Relaxed structures from a DFT study of these cases:
- HfI4 adsorbed on a full inhibitor layer of ethanol (bound by EtOH → C2H5O* + ½ H2; 4.7 per nm²) on bare Cu(111)
- the reaction HfI4 → HfI3* + I* at a full inhibitor layer of ethanol (bound by EtOH → C2H5O* + ½ H2; 4.7 per nm²) on bare Cu(111)
- HfI4 adsorbed on a full inhibitor layer of ethanol (bound by EtOH → C2H5O* + ½ H2; 4.7 per nm²), less one molecule per cell, on bare Cu(111)

They can include metastable forms and reference structures, such as a clean host or a free molecule. Learned potentials proposed many of the starting structures, and made any amorphous part.

A slab (C14Cu108H35HfI4O7), relaxed in r2SCAN+rVV10 with the first 54 atoms held:
169
Lattice="13.0813 0 0 -6.5407 11.3288 0 0 0 27.5" pbc="T T F"
Cu 2.907 0 6
Cu 7.267 0 6
Cu 11.628 0 6
Cu 0.727 1.259 6
Cu 5.087 1.259 6
Cu 9.448 1.259 6
Cu -1.454 2.518 6
Cu 2.907 2.518 6
Cu 7.267 2.518 6
Cu 0.727 3.776 6
Cu 5.087 3.776 6
Cu 9.448 3.776 6
Cu -1.454 5.035 6
Cu 2.907 5.035 6
Cu 7.267 5.035 6
Cu -3.634 6.294 6
Cu 0.727 6.294 6
Cu 5.087 6.294 6
Cu -1.454 7.553 6
Cu 2.907 7.553 6
Cu 7.267 7.553 6
Cu -3.634 8.811 6
Cu 0.727 8.811 6
Cu 5.087 8.811 6
Cu -5.814 10.07 6
Cu -1.453 10.07 6
Cu 2.907 10.07 6
Cu 1.454 0 8.055
Cu 5.814 0 8.055
Cu 10.174 0 8.055
Cu -0.727 1.259 8.055
Cu 3.634 1.259 8.055
Cu 7.994 1.259 8.055
Cu 1.454 2.518 8.055
Cu 5.814 2.518 8.055
Cu 10.174 2.518 8.055
Cu -0.727 3.776 8.055
Cu 3.634 3.776 8.055
Cu 7.994 3.776 8.055
Cu -2.907 5.035 8.055
Cu 1.454 5.035 8.055
Cu 5.814 5.035 8.055
Cu -0.727 6.294 8.055
Cu 3.634 6.294 8.055
Cu 7.994 6.294 8.055
Cu -2.907 7.553 8.055
Cu 1.454 7.553 8.055
Cu 5.814 7.553 8.055
Cu -5.087 8.811 8.055
Cu -0.727 8.811 8.055
Cu 3.634 8.811 8.055
Cu -2.907 10.07 8.055
Cu 1.454 10.07 8.055
Cu 5.814 10.07 8.055
Cu 2.162 1.246 10.112
Cu 6.506 1.246 10.091
Cu 10.888 1.24 10.113
Cu -0.012 2.51 10.141
Cu 4.343 2.492 10.085
Cu 8.719 2.502 10.081
Cu 2.182 3.761 10.118
Cu 6.545 3.779 10.095
Cu 10.888 3.752 10.079
Cu 0.002 5.023 10.07
Cu 4.334 5.018 10.096
Cu 8.716 5.015 10.125
Cu -2.199 6.307 10.122
Cu 2.179 6.287 10.122
Cu 6.55 6.283 10.086
Cu 0 7.534 10.117
Cu 4.355 7.549 10.085
Cu 8.71 7.529 10.08
Cu -2.181 8.802 10.085
Cu 2.166 8.799 10.116
Cu 6.535 8.791 10.15
Cu -0.013 10.048 10.085
Cu -4.378 10.077 10.117
Cu 4.353 10.056 10.105
Cu -2.187 11.311 10.13
Cu 2.187 11.317 10.125
Cu 6.529 11.313 10.085
Cu 7.248 0.008 12.088
Cu 0.722 1.268 12.147
Cu 2.893 2.539 12.13
Cu 7.232 2.497 12.085
Cu 0.697 3.734 12.144
Cu 5.09 3.763 12.091
Cu 9.417 3.781 12.124
Cu -1.468 5.03 12.05
Cu 0.694 6.308 12.121
Cu 5.091 6.252 12.065
Cu 2.901 7.506 12.137
Cu -3.65 8.796 12.061
Cu 0.763 8.818 12.142
Cu -1.474 10.079 12.14
Cu 5.038 11.312 12.106
Cu 9.377 1.212 12.179
Cu 5.147 1.254 12.188
Cu -1.433 2.537 12.158
Cu 7.211 4.948 12.181
Cu 2.994 5.022 12.197
Cu -3.587 6.276 12.172
Cu -1.494 7.492 12.171
Cu 7.255 7.561 12.165
Cu 5.133 8.761 12.154
Cu 7.285 10.021 12.194
Cu 2.86 10.109 12.168
Cu -3.662 11.248 12.169
O 12.992 0.019 13.53
O 3.592 1.253 13.504
O 10.13 2.51 13.525
O 1.432 5.046 13.496
O 7.991 6.238 13.51
O -0.717 8.788 13.514
O 3.64 8.804 13.513
H -0.916 5.409 14.683
H 7.871 3.223 14.772
H -0.486 3.692 14.772
C 12.939 0.043 14.949
C 3.594 1.374 14.919
C 9.929 2.622 14.929
H 4.061 3.476 14.927
C 1.191 5.024 14.896
C 7.952 6.285 14.928
C -0.813 8.809 14.931
C 3.568 8.787 14.933
H -2.946 9.053 14.91
H 8.097 1.483 14.986
H 5.474 2.416 15.043
H 5.865 6.798 15.038
H 1.727 9.892 15.024
H 6.186 5.063 15.147
H -2.409 7.376 15.068
H 3.175 10.893 15.132
C -0.256 4.683 15.175
H 7.013 9.327 15.197
H -4.739 10.492 15.212
H 0.142 1.046 15.298
H 2.557 1.497 15.26
C 8.469 2.466 15.29
H 10.296 3.604 15.255
H 8.641 5.525 15.323
H 1.45 6.006 15.316
H 8.318 7.265 15.255
H 3.137 7.829 15.254
H -0.06 8.125 15.348
H 4.586 8.838 15.342
H -0.574 9.821 15.284
H 5.364 11.196 15.271
H 3.978 0.439 15.35
H 10.537 1.86 15.434
C 4.438 2.547 15.368
H 1.855 4.281 15.357
C 6.552 6.049 15.445
C -2.199 8.403 15.377
C 2.734 9.941 15.443
C -5.767 10.322 15.539
H -0.475 4.685 16.244
H 8.32 2.582 16.368
H 4.418 2.646 16.457
H 6.536 6.115 16.535
H -2.302 8.472 16.464
H 2.665 9.924 16.535
H -5.797 10.343 16.632
I 3.704 5.906 17.972
I 1.075 2.463 18.22
I -0.485 6.531 18.847
Hf 1.587 4.888 19.222
I 2.105 4.677 21.825

A slab (C14Cu108H35HfI4O7), relaxed in r2SCAN+rVV10 with the first 54 atoms held:
169
Lattice="13.0813 0 0 -6.5407 11.3288 0 0 0 27.5" pbc="T T F"
Cu 2.907 0 6
Cu 7.267 0 6
Cu 11.628 0 6
Cu 0.727 1.259 6
Cu 5.087 1.259 6
Cu 9.448 1.259 6
Cu -1.454 2.518 6
Cu 2.907 2.518 6
Cu 7.267 2.518 6
Cu 0.727 3.776 6
Cu 5.087 3.776 6
Cu 9.448 3.776 6
Cu -1.454 5.035 6
Cu 2.907 5.035 6
Cu 7.267 5.035 6
Cu -3.634 6.294 6
Cu 0.727 6.294 6
Cu 5.087 6.294 6
Cu -1.454 7.553 6
Cu 2.907 7.553 6
Cu 7.267 7.553 6
Cu -3.634 8.811 6
Cu 0.727 8.811 6
Cu 5.087 8.811 6
Cu -5.814 10.07 6
Cu -1.453 10.07 6
Cu 2.907 10.07 6
Cu 1.454 0 8.055
Cu 5.814 0 8.055
Cu 10.174 0 8.055
Cu -0.727 1.259 8.055
Cu 3.634 1.259 8.055
Cu 7.994 1.259 8.055
Cu 1.454 2.518 8.055
Cu 5.814 2.518 8.055
Cu 10.174 2.518 8.055
Cu -0.727 3.776 8.055
Cu 3.634 3.776 8.055
Cu 7.994 3.776 8.055
Cu -2.907 5.035 8.055
Cu 1.454 5.035 8.055
Cu 5.814 5.035 8.055
Cu -0.727 6.294 8.055
Cu 3.634 6.294 8.055
Cu 7.994 6.294 8.055
Cu -2.907 7.553 8.055
Cu 1.454 7.553 8.055
Cu 5.814 7.553 8.055
Cu -5.087 8.811 8.055
Cu -0.727 8.811 8.055
Cu 3.634 8.811 8.055
Cu -2.907 10.07 8.055
Cu 1.454 10.07 8.055
Cu 5.814 10.07 8.055
Cu 8.721 0.006 10.086
Cu 2.163 1.248 10.108
Cu 6.508 1.242 10.096
Cu 10.896 1.242 10.112
Cu -0.007 2.518 10.143
Cu 4.347 2.49 10.078
Cu 8.728 2.502 10.087
Cu 2.187 3.763 10.114
Cu 6.552 3.773 10.089
Cu 10.891 3.755 10.078
Cu 0.005 5.028 10.071
Cu 4.349 5.028 10.114
Cu 8.719 5.01 10.119
Cu -2.202 6.309 10.123
Cu 2.179 6.283 10.109
Cu 6.536 6.281 10.111
Cu -0.007 7.538 10.12
Cu 4.361 7.539 10.086
Cu 8.702 7.528 10.076
Cu -2.182 8.805 10.084
Cu 2.162 8.785 10.108
Cu 6.538 8.796 10.145
Cu -0.011 10.049 10.082
Cu -4.38 10.079 10.116
Cu 4.37 10.054 10.099
Cu -2.186 11.311 10.129
Cu 6.533 11.322 10.088
Cu 7.27 0.001 12.087
Cu 0.725 1.287 12.143
Cu 2.899 2.531 12.122
Cu 7.25 2.486 12.087
Cu 5.104 3.745 12.08
Cu 9.425 3.769 12.135
Cu -1.47 5.035 12.051
Cu 5.104 6.223 12.14
Cu 0.698 6.323 12.115
Cu 2.88 7.568 12.136
Cu -3.651 8.8 12.058
Cu -1.466 10.079 12.133
Cu 2.885 10.08 12.083
Cu 5.033 11.287 12.132
Cu 5.159 1.249 12.193
Cu 9.397 1.186 12.176
Cu -1.425 2.537 12.152
Cu 0.7 3.753 12.153
Cu 7.23 4.938 12.17
Cu 2.975 5 12.166
Cu -3.603 6.271 12.161
Cu -1.505 7.493 12.177
Cu 7.265 7.589 12.158
Cu 0.789 8.835 12.166
Cu 5.082 8.817 12.158
Cu 7.278 10.038 12.198
Cu -3.658 11.25 12.165
O 13.02 0.067 13.536
O 3.6 1.245 13.499
O 10.165 2.48 13.524
O 1.447 5.09 13.501
O 7.958 6.253 13.508
O 4.369 7.491 13.52
O -0.712 8.789 13.498
H -0.64 3.989 14.73
H -0.844 5.748 14.737
C 3.577 1.376 14.914
C 10.048 2.506 14.943
H 4.028 3.484 14.92
C 1.199 5.082 14.9
C 8.082 6.14 14.921
C 4.28 7.442 14.934
C -0.708 8.857 14.916
C 12.914 0.096 14.952
H 8.011 1.801 14.968
H 7.445 4.091 14.99
H 2.382 8.454 15.044
H -2.763 9.469 15.032
H 9.219 0.526 15.132
H 5.445 2.434 15.051
H 11.855 0.018 15.232
H 2.532 1.493 15.235
C -0.279 4.919 15.18
H 6.137 5.254 15.217
H 9.13 5.917 15.166
H 3.888 6.457 15.223
H -2.518 7.727 15.176
H 6.788 9.335 15.203
H 3.785 9.521 15.161
H -0.274 9.82 15.217
H 0.197 1.068 15.314
H 9.823 3.533 15.259
H 1.573 6.021 15.332
H -0.056 8.062 15.304
H -4.864 10.371 15.287
H 3.962 0.449 15.359
C 8.975 1.552 15.422
H 11.017 2.236 15.381
C 4.405 2.557 15.366
H 1.767 4.257 15.35
H 7.837 7.109 15.375
H 5.29 7.528 15.357
C 7.184 5.046 15.453
C 3.39 8.546 15.46
C -2.111 8.701 15.457
C -5.916 10.294 15.569
H -0.485 4.891 16.253
H 8.874 1.598 16.51
H 4.376 2.658 16.455
H 7.29 4.949 16.537
H -2.127 8.789 16.547
H 3.325 8.511 16.552
H 7.09 10.309 16.66
I 1.187 2.724 18.217
I 4.516 5.517 18.34
I 0.479 7.053 18.491
Hf 2.057 5.035 19.239
I 2.09 4.872 21.896

A slab (C14Cu108H35O7), relaxed in r2SCAN+rVV10 with the first 54 atoms held:
164
Lattice="13.0813 0 0 -6.5407 11.3288 0 0 0 25" pbc="T T F"
Cu 2.907 0 6
Cu 7.267 0 6
Cu 11.628 0 6
Cu 0.727 1.259 6
Cu 5.087 1.259 6
Cu 9.448 1.259 6
Cu -1.454 2.518 6
Cu 2.907 2.518 6
Cu 7.267 2.518 6
Cu 0.727 3.776 6
Cu 5.087 3.776 6
Cu 9.448 3.776 6
Cu -1.454 5.035 6
Cu 2.907 5.035 6
Cu 7.267 5.035 6
Cu -3.634 6.294 6
Cu 0.727 6.294 6
Cu 5.087 6.294 6
Cu -1.454 7.553 6
Cu 2.907 7.553 6
Cu 7.267 7.553 6
Cu -3.634 8.811 6
Cu 0.727 8.811 6
Cu 5.087 8.811 6
Cu -5.814 10.07 6
Cu -1.453 10.07 6
Cu 2.907 10.07 6
Cu 1.454 0 8.056
Cu 5.814 0 8.056
Cu 10.174 0 8.056
Cu -0.727 1.259 8.056
Cu 3.634 1.259 8.056
Cu 7.994 1.259 8.056
Cu 1.454 2.518 8.056
Cu 5.814 2.518 8.056
Cu 10.174 2.518 8.056
Cu -0.727 3.776 8.056
Cu 3.634 3.776 8.056
Cu 7.994 3.776 8.056
Cu -2.907 5.035 8.056
Cu 1.454 5.035 8.056
Cu 5.814 5.035 8.056
Cu -0.727 6.294 8.056
Cu 3.634 6.294 8.056
Cu 7.994 6.294 8.056
Cu -2.907 7.553 8.056
Cu 1.454 7.553 8.056
Cu 5.814 7.553 8.056
Cu -5.087 8.811 8.056
Cu -0.727 8.811 8.056
Cu 3.634 8.811 8.056
Cu -2.907 10.07 8.056
Cu 1.454 10.07 8.056
Cu 5.814 10.07 8.056
Cu 2.162 1.243 10.114
Cu 6.507 1.244 10.09
Cu 10.888 1.24 10.114
Cu -0.011 2.51 10.147
Cu 4.34 2.49 10.087
Cu 8.718 2.501 10.083
Cu 2.179 3.759 10.123
Cu 6.544 3.776 10.095
Cu 10.888 3.75 10.081
Cu 0.003 5.02 10.078
Cu 4.333 5.015 10.094
Cu 8.714 5.013 10.129
Cu -2.202 6.302 10.124
Cu 2.175 6.285 10.128
Cu 6.549 6.28 10.086
Cu -0.001 7.53 10.121
Cu 4.352 7.548 10.088
Cu 8.71 7.523 10.082
Cu -2.18 8.799 10.086
Cu 2.166 8.797 10.117
Cu 6.534 8.789 10.149
Cu -0.014 10.045 10.086
Cu -4.378 10.073 10.113
Cu 4.353 10.054 10.105
Cu -2.188 11.308 10.131
Cu 2.187 11.315 10.123
Cu 6.529 11.313 10.086
Cu 7.249 0.008 12.086
Cu 0.722 1.266 12.15
Cu 2.893 2.534 12.134
Cu 7.232 2.498 12.086
Cu 5.09 3.764 12.091
Cu 9.419 3.78 12.125
Cu -1.469 5.031 12.058
Cu 0.695 6.304 12.136
Cu 5.09 6.253 12.063
Cu 2.901 7.509 12.144
Cu -3.653 8.794 12.057
Cu 0.761 8.815 12.143
Cu -1.473 10.076 12.142
Cu 5.04 11.313 12.103
Cu 9.377 1.213 12.178
Cu 5.146 1.252 12.181
Cu -1.432 2.539 12.162
Cu 0.694 3.734 12.164
Cu 2.993 5.021 12.19
Cu 7.213 4.951 12.18
Cu -3.593 6.273 12.184
Cu -1.496 7.488 12.17
Cu 7.255 7.559 12.163
Cu 5.131 8.762 12.154
Cu 7.282 10.024 12.19
Cu 2.862 10.106 12.163
Cu -3.661 11.243 12.167
O 12.986 0.023 13.537
O 3.598 1.241 13.505
O 10.135 2.509 13.525
O 1.461 5.042 13.509
O 7.969 6.243 13.524
O -0.722 8.786 13.516
O 3.64 8.813 13.521
H 7.907 3.266 14.809
C 3.645 1.341 14.92
C 9.963 2.647 14.928
H 4.169 3.427 14.921
C 1.359 5.039 14.924
H -0.748 5.483 14.937
C 7.855 6.295 14.939
H 5.781 6.856 14.916
C -0.81 8.766 14.932
C 3.564 8.847 14.941
C 12.97 0.035 14.957
H 8.122 1.526 15.03
H 5.553 2.331 14.999
H -0.362 3.758 14.997
H -2.412 7.335 15.015
H -2.944 9.017 14.954
H 1.736 9.977 14.978
H 6.054 5.116 15.052
H -4.71 10.467 15.143
H 3.194 10.962 15.066
H 10.344 3.631 15.231
H 7.035 9.313 15.175
H 4.022 0.392 15.327
H 0.188 1.032 15.307
H 2.622 1.481 15.295
C 8.508 2.507 15.321
H 2.046 4.283 15.326
H 1.685 6.018 15.302
H 8.229 7.266 15.283
H 3.125 7.906 15.297
H -0.05 8.075 15.324
H 4.582 8.907 15.35
H -0.575 9.769 15.313
H 5.403 11.191 15.305
H 10.573 1.887 15.434
C 4.531 2.489 15.353
C -0.059 4.744 15.361
H 8.502 5.52 15.373
C 6.42 6.095 15.374
C -2.192 8.343 15.376
C 2.739 10.027 15.406
C -5.726 10.304 15.511
H 4.545 2.584 16.443
H 8.381 2.631 16.401
H -0.149 4.763 16.451
H 6.327 6.167 16.461
H -2.28 8.357 16.466
H 2.659 10.049 16.497
H -5.711 10.319 16.605

A slab (C14Cu108H35O7), relaxed in r2SCAN+rVV10 with the first 54 atoms held:
164
Lattice="13.0813 0 0 -6.5407 11.3288 0 0 0 25" pbc="T T F"
Cu 2.907 0 6
Cu 7.267 0 6
Cu 11.628 0 6
Cu 0.727 1.259 6
Cu 5.087 1.259 6
Cu 9.448 1.259 6
Cu -1.454 2.518 6
Cu 2.907 2.518 6
Cu 7.267 2.518 6
Cu 0.727 3.776 6
Cu 5.087 3.776 6
Cu 9.448 3.776 6
Cu -1.454 5.035 6
Cu 2.907 5.035 6
Cu 7.267 5.035 6
Cu -3.634 6.294 6
Cu 0.727 6.294 6
Cu 5.087 6.294 6
Cu -1.454 7.553 6
Cu 2.907 7.553 6
Cu 7.267 7.553 6
Cu -3.634 8.811 6
Cu 0.727 8.811 6
Cu 5.087 8.811 6
Cu -5.814 10.07 6
Cu -1.453 10.07 6
Cu 2.907 10.07 6
Cu 1.454 0 8.056
Cu 5.814 0 8.056
Cu 10.174 0 8.056
Cu -0.727 1.259 8.056
Cu 3.634 1.259 8.056
Cu 7.994 1.259 8.056
Cu 1.454 2.518 8.056
Cu 5.814 2.518 8.056
Cu 10.174 2.518 8.056
Cu -0.727 3.776 8.056
Cu 3.634 3.776 8.056
Cu 7.994 3.776 8.056
Cu -2.907 5.035 8.056
Cu 1.454 5.035 8.056
Cu 5.814 5.035 8.056
Cu -0.727 6.294 8.056
Cu 3.634 6.294 8.056
Cu 7.994 6.294 8.056
Cu -2.907 7.553 8.056
Cu 1.454 7.553 8.056
Cu 5.814 7.553 8.056
Cu -5.087 8.811 8.056
Cu -0.727 8.811 8.056
Cu 3.634 8.811 8.056
Cu -2.907 10.07 8.056
Cu 1.454 10.07 8.056
Cu 5.814 10.07 8.056
Cu 2.165 1.23 10.081
Cu 10.902 1.237 10.096
Cu 6.527 1.263 10.09
Cu 4.366 2.511 10.086
Cu 8.712 2.486 10.13
Cu 10.902 3.746 10.078
Cu 2.166 3.779 10.086
Cu 6.538 3.754 10.089
Cu 0 5.023 10.086
Cu 8.716 5.02 10.061
Cu -2.184 6.294 10.088
Cu 2.17 6.282 10.105
Cu 6.513 6.273 10.081
Cu -0.022 7.538 10.13
Cu 4.341 7.533 10.115
Cu 8.718 7.551 10.085
Cu -2.19 8.807 10.095
Cu 2.17 8.795 10.079
Cu 6.52 8.799 10.114
Cu -4.363 10.057 10.109
Cu -0.024 10.056 10.093
Cu 2.195 11.313 10.109
Cu 6.527 11.314 10.105
Cu 4.353 0.001 10.16
Cu -0.003 2.509 10.152
Cu 4.358 5.027 10.165
Cu 4.362 10.042 10.156
Cu 2.904 2.511 12.032
Cu 7.254 0.008 12.062
Cu 0.71 1.289 12.14
Cu 9.441 3.796 12.098
Cu -1.503 5.019 12.084
Cu 7.297 5.032 12.081
Cu 9.425 6.242 12.109
Cu 0.652 6.307 12.131
Cu 2.886 7.506 12.113
Cu 7.305 7.5 12.079
Cu -3.679 8.756 12.13
Cu 0.654 8.822 12.114
Cu 7.235 9.985 12.131
Cu 2.938 0.012 12.169
Cu 5.062 1.229 12.196
Cu 9.412 1.245 12.19
Cu 7.334 2.525 12.169
Cu -1.476 2.556 12.158
Cu 0.688 3.734 12.182
Cu 5.088 3.808 12.151
Cu 2.95 5.012 12.159
Cu 5.119 6.27 12.219
Cu -1.491 7.482 12.179
Cu 5.091 8.793 12.212
Cu -1.441 10.1 12.185
Cu 2.884 10.074 12.154
Cu 5.078 11.273 12.164
O 5.852 2.548 13.526
O 1.453 5.076 13.5
O -2.231 8.814 13.535
O 2.089 8.754 13.491
O -5.156 11.273 13.491
O 10.955 1.277 13.57
O 5.045 7.523 13.756
H 6.963 7.962 14.437
H 9.836 3.399 14.808
C 6.004 7.542 14.8
C 5.89 2.757 14.933
H 4.805 4.62 14.916
C 1.39 5.178 14.917
H -0.452 6.285 14.915
C -2.396 8.822 14.948
C 1.951 8.846 14.901
H 1.167 10.852 14.859
C -5.407 11.284 14.89
C 11.011 1.598 14.954
H 1.129 2.096 14.993
H 2.92 10.748 15.022
H -2.549 10.961 15.031
H 6.598 11.152 15.049
H 3.789 3.186 15.061
H -0.663 4.54 15.067
H 6.22 6.514 15.122
H 8.898 1.939 15.156
H -1.126 2.118 15.16
H 6.845 3.233 15.189
H 2.027 6.013 15.231
H 1.009 8.366 15.198
H -3.445 8.598 15.181
H -0.928 10.341 15.345
C 1.979 10.293 15.336
H -4.898 10.427 15.35
H 2.685 1.36 15.388
H 5.856 1.78 15.433
C 9.837 2.457 15.367
C 4.735 3.629 15.376
H 1.806 4.263 15.355
C -0.037 5.383 15.375
H -1.788 8.018 15.382
H 2.776 8.293 15.361
H 11.022 0.667 15.535
C 1.605 1.253 15.503
C -1.99 10.161 15.522
H 5.215 9.363 15.628
C 5.505 8.366 15.97
H 9.88 2.687 16.435
H 4.635 7.894 16.43
H 1.882 10.389 16.422
H 4.725 3.744 16.464
H -0.092 5.484 16.462
H 1.358 1.3 16.567
H -2.179 10.205 16.599
H 6.282 8.466 16.732

A slab (C14Cu108H35HfI4O7), relaxed in r2SCAN+rVV10 with the first 54 atoms held:
169
Lattice="13.0813 0 0 -6.5407 11.3288 0 0 0 27.5" pbc="T T F"
Cu 2.907 0 6
Cu 7.267 0 6
Cu 11.628 0 6
Cu 0.727 1.259 6
Cu 5.087 1.259 6
Cu 9.448 1.259 6
Cu -1.454 2.518 6
Cu 2.907 2.518 6
Cu 7.267 2.518 6
Cu 0.727 3.776 6
Cu 5.087 3.776 6
Cu 9.448 3.776 6
Cu -1.454 5.035 6
Cu 2.907 5.035 6
Cu 7.267 5.035 6
Cu -3.634 6.294 6
Cu 0.727 6.294 6
Cu 5.087 6.294 6
Cu -1.454 7.553 6
Cu 2.907 7.553 6
Cu 7.267 7.553 6
Cu -3.634 8.811 6
Cu 0.727 8.811 6
Cu 5.087 8.811 6
Cu -5.814 10.07 6
Cu -1.453 10.07 6
Cu 2.907 10.07 6
Cu 1.454 0 8.055
Cu 5.814 0 8.055
Cu 10.174 0 8.055
Cu -0.727 1.259 8.055
Cu 3.634 1.259 8.055
Cu 7.994 1.259 8.055
Cu 1.454 2.518 8.055
Cu 5.814 2.518 8.055
Cu 10.174 2.518 8.055
Cu -0.727 3.776 8.055
Cu 3.634 3.776 8.055
Cu 7.994 3.776 8.055
Cu -2.907 5.035 8.055
Cu 1.454 5.035 8.055
Cu 5.814 5.035 8.055
Cu -0.727 6.294 8.055
Cu 3.634 6.294 8.055
Cu 7.994 6.294 8.055
Cu -2.907 7.553 8.055
Cu 1.454 7.553 8.055
Cu 5.814 7.553 8.055
Cu -5.087 8.811 8.055
Cu -0.727 8.811 8.055
Cu 3.634 8.811 8.055
Cu -2.907 10.07 8.055
Cu 1.454 10.07 8.055
Cu 5.814 10.07 8.055
Cu 10.9 1.244 10.108
Cu 2.163 1.263 10.102
Cu 6.526 1.256 10.084
Cu 4.35 2.513 10.097
Cu 8.729 2.508 10.092
Cu 2.182 3.764 10.109
Cu 6.525 3.773 10.094
Cu 10.89 3.751 10.093
Cu 0.008 5.019 10.087
Cu 4.365 5.022 10.141
Cu 8.73 5.008 10.102
Cu -2.182 6.3 10.088
Cu 2.178 6.28 10.107
Cu 6.54 6.3 10.082
Cu -0.014 7.535 10.137
Cu 4.348 7.537 10.098
Cu 8.708 7.553 10.125
Cu -2.192 8.803 10.099
Cu 2.169 8.795 10.086
Cu 6.532 8.803 10.106
Cu -4.375 10.043 10.113
Cu -0.016 10.043 10.096
Cu 4.342 10.058 10.125
Cu -2.169 11.321 10.098
Cu 2.183 11.316 10.116
Cu 6.529 11.312 10.086
Cu -0.012 2.511 10.151
Cu 7.232 0.017 12.089
Cu 2.877 2.473 12.149
Cu 7.27 2.512 12.075
Cu -1.486 5.038 12.065
Cu 2.989 5.031 12.136
Cu 7.281 5.025 12.101
Cu 0.671 6.304 12.146
Cu 5.123 6.277 12.15
Cu 9.422 6.266 12.112
Cu 2.928 7.514 12.125
Cu 0.672 8.82 12.129
Cu 5.077 8.808 12.109
Cu -3.633 11.31 12.056
Cu 5.033 11.303 12.131
Cu 5.11 1.234 12.165
Cu 9.384 1.199 12.154
Cu 0.746 1.258 12.164
Cu -1.42 2.535 12.155
Cu 0.704 3.731 12.169
Cu 5.152 3.791 12.186
Cu 9.408 3.821 12.199
Cu -1.479 7.482 12.184
Cu 7.287 7.532 12.173
Cu -3.665 8.786 12.19
Cu -5.783 10.039 12.159
Cu -1.448 10.114 12.156
Cu 2.877 10.081 12.183
O 13.017 0.001 13.518
O 10.172 2.447 13.502
O 4.347 2.53 13.545
O 1.517 5.04 13.472
O 2.104 8.724 13.517
O -2.117 8.833 13.539
I 5.627 7.706 14.417
C 13.045 0.048 14.941
H 8.007 1.698 14.873
C 10.063 2.326 14.916
C 4.604 2.441 14.946
H 6.032 4.043 14.942
C 1.535 5.056 14.897
C 1.969 8.76 14.934
H 1.53 1.509 15.042
H -0.098 2.197 15.035
C -2.067 8.972 14.953
H 0.924 10.643 14.953
H -3.032 10.893 14.957
H 5.335 1.64 15.119
H 8.236 3.44 15.066
H -0.532 4.513 15.087
H -0.243 6.255 15.083
H 2.678 10.772 15.145
H 10.47 1.353 15.214
H 2.226 5.841 15.228
H 1.106 8.146 15.22
H -1.075 9.343 15.236
H -4.132 9.519 15.157
H 1.927 4.094 15.25
H 4.39 4.552 15.336
H 7.971 5.56 15.281
H -5.961 10.551 15.309
H 5.489 11.206 15.321
C 0.511 1.374 15.418
C 8.625 2.461 15.356
H 10.683 3.101 15.382
C 0.146 5.296 15.439
H 8.661 7.17 15.424
H -2.191 7.98 15.404
H 2.864 8.309 15.38
C -3.149 9.913 15.431
C 1.801 10.18 15.419
H 3.675 2.156 15.456
C 5.123 3.756 15.478
H -2.661 5.433 15.666
C 8.476 6.242 15.973
H 8.531 2.351 16.44
H 0.528 1.424 16.51
H 5.351 3.683 16.545
H 0.143 5.299 16.532
C 9.757 5.651 16.505
H -3.116 10.041 16.516
H 1.681 10.213 16.505
O 7.579 6.531 17.031
H 9.565 4.725 17.05
H -2.819 6.35 17.174
I 3.895 6.476 18.11
Hf 6.496 7.175 18.386
I 6.767 9.853 18.466
I 7.468 6.109 20.654
